Relaxed structures: Pna21 MgGeN2(010) on I-4 Cu2ZnSnS4(001)

2 cells of MgGeN2(010) on 2 of Cu2ZnSnS4(001), with [101] along [110]; the film is strained by +4.5% and −1.7% in the plane and −0.5% along its normal. The learned potential PET-MAD placed the film on the substrate, for up to three pairs of terminations. DFT then relaxed up to 6 Å on each side of the interface, with the rest of the substrate held and the rest of the film rigid, and the same atoms of each slab alone.

The interface (20 Cu, 24 Ge, 24 Mg, 48 N, 40 S, 10 Sn and 10 Zn atoms), relaxed in r2SCAN+rVV10:
176
Lattice="5.3958 5.3958 0 -5.3958 5.3958 0 0 0 60.48" pbc="T T F"
Sn -2.011 4.812 7.467
Cu -0.123 2.827 8.386
S 1.45 4.235 8.585
S 3.944 6.588 8.586
S -4.053 4.078 8.687
S -1.204 6.821 8.668
Zn 2.673 2.724 9.757
Zn 2.616 7.963 9.842
Cu 0.039 0.102 9.857
Cu -0.026 5.345 9.919
S 4.023 4.155 11.202
S -1.45 4.073 11.273
S 1.371 6.588 11.292
S -3.949 6.685 11.257
Sn 0.007 2.693 12.599
Cu -2.689 5.389 12.641
Cu 2.738 5.356 12.635
Sn -0.009 8.102 12.583
S -3.968 4.091 14.033
S 1.427 4.091 14.033
S -1.427 6.701 14.033
S 3.968 6.701 14.033
Zn 0 0 15.333
Cu -2.698 2.698 15.333
Cu 2.698 2.698 15.333
Zn 0 5.396 15.333
S 1.305 1.427 16.633
S -1.305 3.968 16.633
S 1.305 6.823 16.633
S -1.305 9.364 16.633
Cu 0 2.698 18.025
Sn -2.698 5.396 18.025
Sn 2.698 5.396 18.025
Cu 0 8.094 18.025
S -1.27 1.393 19.417
S 1.27 4.003 19.417
S -1.27 6.789 19.417
S 1.27 9.399 19.417
Cu 0 0 20.717
Zn -2.698 2.698 20.717
Zn 2.698 2.698 20.717
Cu 0 5.396 20.717
S -1.393 4.125 22.017
S 4.003 4.125 22.017
S -4.003 6.666 22.017
S 1.393 6.666 22.017
Sn 0 2.698 23.41
Cu -2.698 5.396 23.41
Cu 2.698 5.396 23.41
Sn 0 8.094 23.41
S -3.968 4.091 24.802
S 1.427 4.091 24.802
S -1.427 6.701 24.802
S 3.968 6.701 24.802
Zn 0 0 26.102
Cu -2.698 2.698 26.102
Cu 2.698 2.698 26.102
Zn 0 5.396 26.102
S 1.305 1.427 27.402
S -1.305 3.968 27.402
S 1.305 6.823 27.402
S -1.305 9.364 27.402
Cu 0.01 2.708 28.795
Sn -2.737 5.352 28.803
Sn 2.687 5.41 28.798
Cu 0.016 8.136 28.78
S -1.275 6.804 30.128
S 1.519 9.141 30.146
S -1.144 1.296 30.187
S 1.186 4.088 30.192
Zn 2.615 2.687 31.307
Cu 0.131 10.448 31.271
Cu -0.132 5.416 31.568
S 1.254 1.296 32.535
S 1.238 6.989 32.619
S 3.893 4.146 32.717
Sn 3.637 6.794 32.774
S -1.508 3.986 32.853
Zn -3.867 4.109 33.12
Cu -2.276 6.692 33.59
N 4.263 6.462 34.751
Mg 0.77 1.927 34.906
Ge 4.407 4.628 34.944
Ge -0.905 4.643 35.025
N -1.076 6.442 34.959
Mg 0.74 7.234 34.972
N 0.756 9.378 35.001
N 0.757 3.943 35.12
N -1.976 3.951 36.395
N 3.461 3.993 36.388
Ge -3.712 4.576 36.533
Ge 1.679 4.567 36.55
Mg 3.505 7.253 36.519
Mg -1.925 7.261 36.572
N -3.842 6.453 36.656
N 1.616 6.452 36.683
N 0.947 9.156 38.044
N 0.979 3.756 38.091
Ge 0.866 1.871 38.187
Mg -0.962 4.537 38.17
Mg 4.432 4.557 38.179
Ge 0.873 7.264 38.182
N -0.905 1.303 38.298
N -0.9 6.692 38.31
N -3.596 6.687 39.701
N 1.798 6.699 39.707
Ge -1.827 1.872 39.822
Mg -3.671 4.547 39.83
Mg 1.724 4.547 39.83
Ge -1.827 7.268 39.822
N -1.742 3.762 39.938
N 3.654 3.761 39.938
N -1.103 6.459 41.341
N 4.293 6.458 41.341
Mg 0.814 1.851 41.46
Ge -1.04 4.571 41.461
Ge 4.356 4.571 41.461
Mg 0.814 7.247 41.46
N 0.725 3.994 41.586
N 0.725 9.389 41.586
N -1.973 3.995 42.977
N 3.423 3.995 42.977
Ge -3.737 4.569 43.102
Ge 1.658 4.569 43.102
Mg -1.885 7.248 43.102
Mg 3.511 7.248 43.102
N -3.8 6.457 43.22
N 1.596 6.457 43.22
N 0.956 3.761 44.626
N 0.956 9.157 44.626
Ge 0.871 1.871 44.739
Mg -0.973 4.547 44.732
Mg 4.422 4.546 44.732
Ge 0.871 7.267 44.739
N -0.903 1.308 44.855
N -0.903 6.704 44.855
N -3.601 6.704 46.264
N 1.795 6.704 46.264
Ge -1.827 1.872 46.381
Mg -3.671 4.547 46.389
Mg 1.724 4.547 46.389
Ge -1.827 7.268 46.381
N -1.742 3.762 46.496
N 3.654 3.761 46.496
N -1.103 6.459 47.899
N 4.293 6.458 47.899
Mg 0.814 1.851 48.018
Ge -1.04 4.571 48.019
Ge 4.356 4.571 48.019
Mg 0.814 7.247 48.018
N 0.725 3.994 48.144
N 0.725 9.389 48.144
N -1.966 4 49.539
N 3.43 4 49.539
Mg -1.895 7.243 49.627
Mg 3.501 7.243 49.627
Ge -3.739 4.569 49.657
Ge 1.657 4.569 49.657
N -3.822 6.461 49.775
N 1.574 6.461 49.775
N 0.94 3.763 51.187
N 0.94 9.159 51.187
Ge 0.857 1.878 51.305
Mg -0.965 4.567 51.331
Mg 4.431 4.567 51.331
Ge 0.857 7.273 51.305
N -0.898 1.282 51.428
N -0.898 6.678 51.428
Ge -1.999 2.109 52.643
Ge -1.999 7.505 52.643
N -3.586 6.654 52.774
N 1.809 6.654 52.774
Mg -3.577 4.627 52.888
Mg 1.819 4.627 52.888
N -1.769 3.783 53.035
N 3.627 3.783 53.035

The strained slab of Pna21 MgGeN2(010) alone (24 Ge, 24 Mg and 48 N atoms), relaxed in r2SCAN+rVV10:
96
Lattice="5.3958 5.3958 0 -5.3958 5.3958 0 0 0 32" pbc="T T F"
N -1.093 6.486 6.875
N 4.303 6.486 6.875
Mg 0.718 1.927 7.024
Mg 0.718 7.323 7.024
N 0.716 3.956 7.152
N 0.716 9.351 7.152
Ge -0.878 4.806 7.261
Ge 4.518 4.806 7.261
N -1.976 3.981 8.488
N 3.42 3.981 8.488
Ge -3.729 4.582 8.617
Ge 1.667 4.582 8.618
Mg -1.901 7.269 8.576
Mg 3.495 7.269 8.576
N -3.805 6.47 8.733
N 1.591 6.47 8.733
N 0.954 3.772 10.153
N 0.954 9.168 10.153
Ge 0.865 1.88 10.257
Mg -0.972 4.553 10.282
Mg 4.424 4.553 10.282
Ge 0.865 7.276 10.257
N -0.91 1.309 10.376
N -0.91 6.704 10.376
N -3.603 6.697 11.779
N 1.793 6.697 11.779
Ge -1.834 1.874 11.902
Mg -3.678 4.549 11.91
Mg 1.718 4.549 11.91
Ge -1.834 7.27 11.902
N -1.749 3.764 12.018
N 3.647 3.764 12.018
N -1.109 6.461 13.421
N 4.287 6.461 13.421
Mg 0.807 1.853 13.54
Ge -1.046 4.573 13.54
Ge 4.35 4.573 13.54
Mg 0.807 7.249 13.54
N 0.718 3.996 13.666
N 0.718 9.391 13.666
N -1.979 3.997 15.057
N 3.417 3.997 15.057
Ge -3.744 4.571 15.182
Ge 1.652 4.571 15.182
Mg -1.891 7.25 15.181
Mg 3.504 7.25 15.181
N -3.806 6.459 15.3
N 1.589 6.459 15.3
N 0.949 3.764 16.706
N 0.949 9.159 16.706
Ge 0.864 1.873 16.819
Mg -0.98 4.549 16.811
Mg 4.416 4.549 16.811
Ge 0.864 7.269 16.819
N -0.91 1.31 16.935
N -0.91 6.706 16.935
N -3.607 6.706 18.344
N 1.788 6.706 18.344
Ge -1.834 1.874 18.46
Mg -3.678 4.549 18.469
Mg 1.718 4.549 18.469
Ge -1.834 7.27 18.46
N -1.749 3.764 18.576
N 3.647 3.764 18.576
N -1.109 6.461 19.979
N 4.287 6.461 19.979
Mg 0.807 1.853 20.098
Ge -1.046 4.573 20.099
Ge 4.35 4.573 20.099
Mg 0.807 7.249 20.098
N 0.718 3.996 20.224
N 0.718 9.391 20.224
N -1.973 4.002 21.619
N 3.423 4.002 21.619
Ge -3.745 4.572 21.737
Ge 1.651 4.572 21.737
Mg -1.902 7.245 21.707
Mg 3.494 7.245 21.707
N -3.829 6.463 21.855
N 1.567 6.463 21.855
N 0.934 3.765 23.267
N 0.934 9.161 23.267
Ge 0.851 1.88 23.384
Mg -0.972 4.569 23.41
Mg 4.424 4.569 23.41
Ge 0.851 7.276 23.384
N -0.904 1.284 23.508
N -0.904 6.68 23.508
Ge -2.006 2.111 24.723
Ge -2.006 7.507 24.723
N -3.593 6.656 24.854
N 1.803 6.656 24.854
Mg -3.583 4.63 24.968
Mg 1.812 4.63 24.968
N -1.775 3.786 25.115
N 3.621 3.785 25.115

The interface (20 Cu, 24 Ge, 24 Mg, 48 N, 40 S, 10 Sn and 10 Zn atoms), relaxed in r2SCAN+rVV10:
176
Lattice="5.3958 5.3958 0 -5.3958 5.3958 0 0 0 60.48" pbc="T T F"
Sn -2.011 4.812 7.418
Cu -0.123 2.827 8.337
S 1.45 4.235 8.536
S 3.944 6.588 8.537
S -4.053 4.078 8.638
S -1.204 6.821 8.619
Zn 2.673 2.724 9.708
Cu 0.039 0.102 9.809
Zn 2.616 7.963 9.793
Cu -0.026 5.345 9.87
S -1.45 4.073 11.224
S 4.023 4.155 11.153
S 1.371 6.588 11.243
S -3.949 6.685 11.208
Sn -0.009 8.102 12.534
Sn 0.007 2.693 12.55
Cu -2.689 5.389 12.592
Cu 2.738 5.356 12.586
S -3.968 4.091 13.984
S 1.427 4.091 13.984
S -1.427 6.701 13.984
S 3.968 6.701 13.984
Zn 0 0 15.284
Cu -2.698 2.698 15.284
Cu 2.698 2.698 15.284
Zn 0 5.396 15.284
S 1.305 1.427 16.584
S -1.305 3.968 16.584
S 1.305 6.823 16.584
S -1.305 9.364 16.584
Cu 0 2.698 17.976
Sn -2.698 5.396 17.976
Sn 2.698 5.396 17.976
Cu 0 8.094 17.976
S -1.27 1.393 19.368
S 1.27 4.003 19.368
S -1.27 6.789 19.368
S 1.27 9.399 19.368
Cu 0 0 20.668
Zn -2.698 2.698 20.668
Zn 2.698 2.698 20.668
Cu 0 5.396 20.668
S -1.393 4.125 21.968
S 4.003 4.125 21.968
S -4.003 6.666 21.968
S 1.393 6.666 21.968
Sn 0 2.698 23.361
Cu -2.698 5.396 23.361
Cu 2.698 5.396 23.361
Sn 0 8.094 23.361
S -3.968 4.091 24.753
S 1.427 4.091 24.753
S -1.427 6.701 24.753
S 3.968 6.701 24.753
Zn 0 0 26.053
Cu -2.698 2.698 26.053
Cu 2.698 2.698 26.053
Zn 0 5.396 26.053
S 1.305 1.427 27.353
S -1.305 3.968 27.353
S 1.305 6.823 27.353
S -1.305 9.364 27.353
Cu -0.033 2.659 28.731
Sn -2.666 5.433 28.779
Sn 2.691 5.38 28.751
Cu 0.004 8.054 28.752
S 1.107 4.076 30.102
S -1.604 7.152 30.069
S 1.36 9.307 30.138
S -1.255 1.348 30.164
Cu -0.065 5.854 30.807
Cu -5.312 5.395 31.346
Zn 2.735 7.998 31.553
S 1.241 6.492 32.631
S -3.79 6.666 32.59
Sn 1.48 3.832 32.756
S -1.109 3.945 32.812
S -1.139 9.25 32.834
Zn -1.253 6.822 33.086
Cu -4.48 4.624 33.481
N 1.861 3.756 34.821
N -3.547 3.825 34.909
Mg 1.851 7.167 34.935
Ge -1.847 4.389 34.993
Ge 3.564 4.454 35.01
N -1.632 6.265 35.017
Mg -3.597 7.05 35.006
N 3.673 6.26 35.114
N -0.993 3.572 36.411
N -1.024 8.97 36.422
Mg 0.884 4.398 36.517
Ge -0.925 7.093 36.54
Ge -0.956 1.678 36.554
Mg 0.868 9.782 36.583
N 0.81 1.113 36.715
N 0.833 6.527 36.671
N -1.873 6.521 38.051
N 3.522 6.539 38.102
Mg -1.797 4.37 38.19
Mg 3.588 4.392 38.202
Ge -3.642 7.104 38.206
Ge 1.753 7.098 38.202
N 1.672 3.599 38.308
N 1.675 8.986 38.326
N -4.353 6.294 39.724
N 1.032 6.291 39.718
Mg -0.884 1.682 39.828
Ge 0.96 4.402 39.835
Mg -0.885 7.077 39.828
Ge 0.96 9.798 39.835
N -0.814 3.839 39.951
N -0.814 9.235 39.951
N -3.512 3.839 41.36
N 1.884 3.839 41.36
Ge -1.738 4.403 41.477
Ge 3.657 4.403 41.477
Mg -3.583 7.078 41.485
Mg 1.813 7.078 41.485
N -1.653 6.292 41.592
N 3.743 6.292 41.592
N -1.014 3.594 42.995
N -1.014 8.989 42.995
Ge -0.951 1.706 43.115
Mg 0.902 4.382 43.114
Ge -0.951 7.101 43.115
Mg 0.902 9.778 43.114
N 0.814 1.129 43.24
N 0.814 6.524 43.24
N -1.884 6.526 44.631
N 3.512 6.526 44.631
Mg -1.796 4.383 44.756
Mg 3.6 4.383 44.756
Ge -3.649 7.1 44.757
Ge 1.747 7.1 44.757
N 1.685 3.592 44.875
N 1.685 8.988 44.875
N -4.351 6.292 46.281
N 1.044 6.292 46.281
Mg -0.884 1.682 46.386
Ge 0.96 4.402 46.393
Mg -0.885 7.077 46.386
Ge 0.96 9.798 46.393
N -0.814 3.839 46.51
N -0.814 9.235 46.51
N -3.512 3.839 47.919
N 1.884 3.839 47.919
Ge -1.738 4.403 48.035
Ge 3.657 4.403 48.035
Mg -3.583 7.078 48.043
Mg 1.813 7.078 48.043
N -1.653 6.292 48.15
N 3.743 6.292 48.15
N -1.029 3.598 49.558
Mg 0.893 4.381 49.632
N -1.029 8.994 49.558
Mg 0.893 9.777 49.632
Ge -0.949 1.71 49.67
Ge -0.949 7.106 49.67
N 0.821 1.132 49.788
N 0.821 6.528 49.788
N -1.872 6.535 51.202
N 3.523 6.535 51.202
Ge -3.638 7.077 51.314
Ge 1.757 7.077 51.314
N 1.703 3.571 51.42
Mg -1.832 4.393 51.366
Mg 3.564 4.393 51.366
N 1.703 8.967 51.42
Ge 0.69 4.479 52.648
Ge 0.69 9.875 52.648
N -4.407 6.25 52.783
N 0.988 6.25 52.783
Mg -0.829 1.792 52.903
Mg -0.829 7.187 52.903
N -0.847 3.79 53.077
N -0.847 9.186 53.077

The strained slab of Pna21 MgGeN2(010) alone (24 Ge, 24 Mg and 48 N atoms), relaxed in r2SCAN+rVV10:
96
Lattice="5.3958 5.3958 0 -5.3958 5.3958 0 0 0 32" pbc="T T F"
N -3.551 3.788 6.852
N 1.844 3.788 6.852
Mg -3.542 7.178 7.018
Mg 1.854 7.178 7.018
N -1.723 6.253 7.156
N 3.673 6.253 7.155
Ge -2.01 4.477 7.278
Ge 3.386 4.477 7.278
N -0.994 3.574 8.513
N -0.994 8.97 8.513
Ge -0.946 1.683 8.617
Mg 0.867 4.392 8.561
Ge -0.946 7.079 8.617
Mg 0.867 9.788 8.561
N 0.822 1.133 8.728
N 0.822 6.529 8.728
N -1.876 6.53 10.151
N 3.519 6.53 10.151
Mg -1.807 4.383 10.293
Mg 3.589 4.383 10.293
Ge -3.648 7.104 10.259
Ge 1.748 7.105 10.259
N 1.666 3.6 10.375
N 1.666 8.996 10.374
N -4.362 6.294 11.78
N 1.034 6.294 11.78
Mg -0.886 1.681 11.893
Ge 0.958 4.402 11.901
Mg -0.886 7.077 11.893
Ge 0.958 9.797 11.901
N -0.816 3.839 12.017
N -0.816 9.234 12.017
N -3.513 3.839 13.426
N 1.882 3.839 13.426
Ge -1.74 4.402 13.543
Ge 3.656 4.402 13.543
Mg -3.584 7.078 13.551
Mg 1.812 7.078 13.551
N -1.655 6.292 13.658
N 3.741 6.292 13.658
N -1.015 3.593 15.061
N -1.015 8.989 15.061
Ge -0.952 1.705 15.181
Mg 0.901 4.382 15.18
Ge -0.952 7.101 15.181
Mg 0.901 9.777 15.18
N 0.812 1.128 15.306
N 0.812 6.524 15.306
N -1.885 6.525 16.697
N 3.51 6.525 16.697
Mg -1.798 4.383 16.822
Mg 3.598 4.383 16.822
Ge -3.65 7.099 16.823
Ge 1.746 7.099 16.823
N 1.683 3.592 16.941
N 1.683 8.987 16.941
N -4.353 6.292 18.346
N 1.043 6.292 18.346
Mg -0.886 1.681 18.452
Ge 0.958 4.402 18.459
Mg -0.886 7.077 18.452
Ge 0.958 9.797 18.459
N -0.816 3.839 18.576
N -0.816 9.234 18.576
N -3.513 3.839 19.985
N 1.882 3.839 19.985
Ge -1.74 4.402 20.101
Ge 3.656 4.402 20.101
Mg -3.584 7.078 20.109
Mg 1.812 7.078 20.109
N -1.655 6.292 20.216
N 3.741 6.292 20.216
N -1.03 3.598 21.623
N -1.03 8.994 21.623
Ge -0.951 1.71 21.736
Mg 0.891 4.381 21.698
Ge -0.951 7.106 21.736
Mg 0.891 9.777 21.698
N 0.82 1.132 21.854
N 0.82 6.528 21.854
N -1.874 6.535 23.268
N 3.522 6.535 23.268
Mg -1.834 4.392 23.432
Mg 3.562 4.392 23.432
Ge -3.64 7.077 23.38
Ge 1.756 7.077 23.38
N 1.702 3.571 23.485
N 1.702 8.967 23.485
Ge 0.688 4.479 24.714
Ge 0.689 9.875 24.714
N -4.409 6.25 24.849
N 0.987 6.25 24.849
Mg -0.831 1.791 24.969
Mg -0.831 7.187 24.969
N -0.849 3.79 25.142
N -0.849 9.185 25.142

The interface (20 Cu, 24 Ge, 24 Mg, 48 N, 40 S, 10 Sn and 10 Zn atoms), relaxed in r2SCAN+rVV10:
176
Lattice="5.3958 5.3958 0 -5.3958 5.3958 0 0 0 60.48" pbc="T T F"
Cu 2.668 2.717 7.508
Zn 0.033 10.752 7.68
S -1.291 3.991 8.068
S 1.276 6.786 8.063
S 1.306 1.464 8.463
S -1.312 9.31 8.459
Sn 2.458 5.595 9.645
Cu -0.228 2.874 9.68
Sn -2.445 5.202 9.655
Cu 0.237 7.917 9.677
S 1.247 4.002 11.049
S 1.303 9.428 11.047
S -1.304 1.371 11.051
S -1.238 6.794 11.055
Zn 2.698 2.699 12.329
Cu 5.391 5.397 12.341
Zn -2.701 2.701 12.357
Cu 0.001 5.392 12.372
S -1.393 4.125 13.648
S 4.003 4.125 13.648
S -4.003 6.666 13.648
S 1.393 6.666 13.648
Sn 0 2.698 15.04
Cu -2.698 5.396 15.04
Cu 2.698 5.396 15.04
Sn 0 8.094 15.04
S -3.968 4.091 16.433
S 1.427 4.091 16.433
S -1.427 6.701 16.433
S 3.968 6.701 16.433
Zn 0 0 17.732
Cu -2.698 2.698 17.732
Cu 2.698 2.698 17.732
Zn 0 5.396 17.732
S 1.305 1.427 19.032
S -1.305 3.968 19.032
S 1.305 6.823 19.032
S -1.305 9.364 19.032
Cu 0 2.698 20.425
Sn -2.698 5.396 20.425
Sn 2.698 5.396 20.425
Cu 0 8.094 20.425
S -1.27 1.393 21.817
S 1.27 4.003 21.817
S -1.27 6.789 21.817
S 1.27 9.399 21.817
Cu 0 0 23.117
Zn -2.698 2.698 23.117
Zn 2.698 2.698 23.117
Cu 0 5.396 23.117
S -1.393 4.125 24.417
S 4.003 4.125 24.417
S -4.003 6.666 24.417
S 1.393 6.666 24.417
Sn 0 2.698 25.809
Cu -2.698 5.396 25.809
Cu 2.698 5.396 25.809
Sn 0 8.094 25.809
S -3.968 4.091 27.201
S 1.427 4.091 27.201
S -1.427 6.701 27.201
S 3.968 6.701 27.201
Zn 0.009 0.029 28.507
Zn -0.009 5.398 28.504
Cu -2.699 8.087 28.502
Cu 2.693 8.088 28.488
S 1.26 1.498 29.828
S -1.382 4.021 29.777
S 1.401 6.728 29.776
S -1.244 9.314 29.773
Cu 0.126 8.045 31.116
Cu -0.031 2.86 31.196
Sn 2.721 5.238 31.231
Sn -2.767 5.436 31.229
S -1.138 6.689 32.414
S -1.439 1.581 32.454
S 1.052 9.55 32.6
S 1.517 3.717 32.749
Cu -0.511 4.466 33.246
Zn 1.927 7.588 33.327
Mg -0.599 1.125 34.805
N 1.28 6.542 34.765
N -3.971 6.594 34.798
N -1.565 4.638 34.933
Mg -0.831 6.643 34.87
N 3.812 4.728 35.024
Ge 2.01 4.882 34.96
Ge -3.401 4.972 35.041
N 1.129 4.038 36.34
N 1.138 9.367 36.334
Mg 1.941 2.154 36.474
Ge -0.747 3.922 36.458
Mg 1.954 7.494 36.473
Ge -0.766 9.355 36.474
N -1.303 2.159 36.565
N -1.327 7.592 36.623
N -1.324 4.872 37.968
N 4.096 4.878 38.016
Ge -0.737 1.253 38.109
Mg -3.472 4.805 38.123
Mg 1.947 4.806 38.129
Ge -0.741 6.643 38.118
N 1.15 1.335 38.238
N 1.149 6.716 38.239
N -1.55 1.97 39.628
N -1.548 7.354 39.638
Mg -0.765 3.886 39.747
Mg -0.765 9.282 39.747
Ge 1.956 2.042 39.754
Ge 1.956 7.438 39.754
N 1.393 3.816 39.871
N 1.393 9.212 39.871
N -4.003 6.514 41.28
N 1.393 6.514 41.28
Mg -0.764 1.189 41.404
Ge -3.439 4.74 41.396
Ge 1.956 4.74 41.396
Mg -0.764 6.585 41.404
N -1.55 4.655 41.511
N 3.846 4.655 41.511
N 1.147 4.016 42.915
N 1.147 9.412 42.915
Mg 1.936 2.099 43.033
Ge -0.741 3.953 43.034
Mg 1.936 7.495 43.033
Ge -0.74 9.348 43.034
N -1.318 2.188 43.16
N -1.318 7.584 43.16
N -1.316 4.886 44.551
N 4.079 4.886 44.551
Ge -0.742 1.255 44.676
Mg -3.459 4.798 44.675
Mg 1.937 4.798 44.675
Ge -0.742 6.651 44.676
N 1.146 1.317 44.794
N 1.146 6.713 44.794
N -1.55 1.957 46.2
N -1.55 7.353 46.2
Ge 1.956 2.042 46.313
Mg -0.765 3.886 46.305
Ge 1.956 7.438 46.313
Mg -0.765 9.282 46.305
N 1.393 3.816 46.429
N 1.393 9.212 46.429
N -4.003 6.514 47.838
N 1.393 6.514 47.838
Mg -0.764 1.189 47.963
Ge -3.439 4.74 47.954
Ge 1.956 4.74 47.954
Mg -0.764 6.585 47.963
N -1.55 4.655 48.07
N 3.846 4.655 48.07
N 1.152 4.031 49.477
N 1.152 9.427 49.477
Mg 1.935 2.109 49.552
Ge -0.736 3.951 49.59
Mg 1.935 7.505 49.552
Ge -0.736 9.347 49.59
N -1.314 2.181 49.707
N -1.314 7.577 49.707
N -1.307 4.874 51.122
N 4.089 4.874 51.122
Ge -0.765 1.245 51.233
Ge -0.765 6.64 51.233
N 1.125 1.299 51.339
Mg -3.449 4.834 51.286
Mg 1.947 4.834 51.286
N 1.125 6.695 51.339
Ge 2.033 2.312 52.568
Ge 2.033 7.708 52.568
N -1.592 2.013 52.703
N -1.592 7.409 52.703
Mg -0.655 3.831 52.823
Mg -0.655 9.227 52.823
N 1.344 3.849 52.996
N 1.344 9.245 52.996
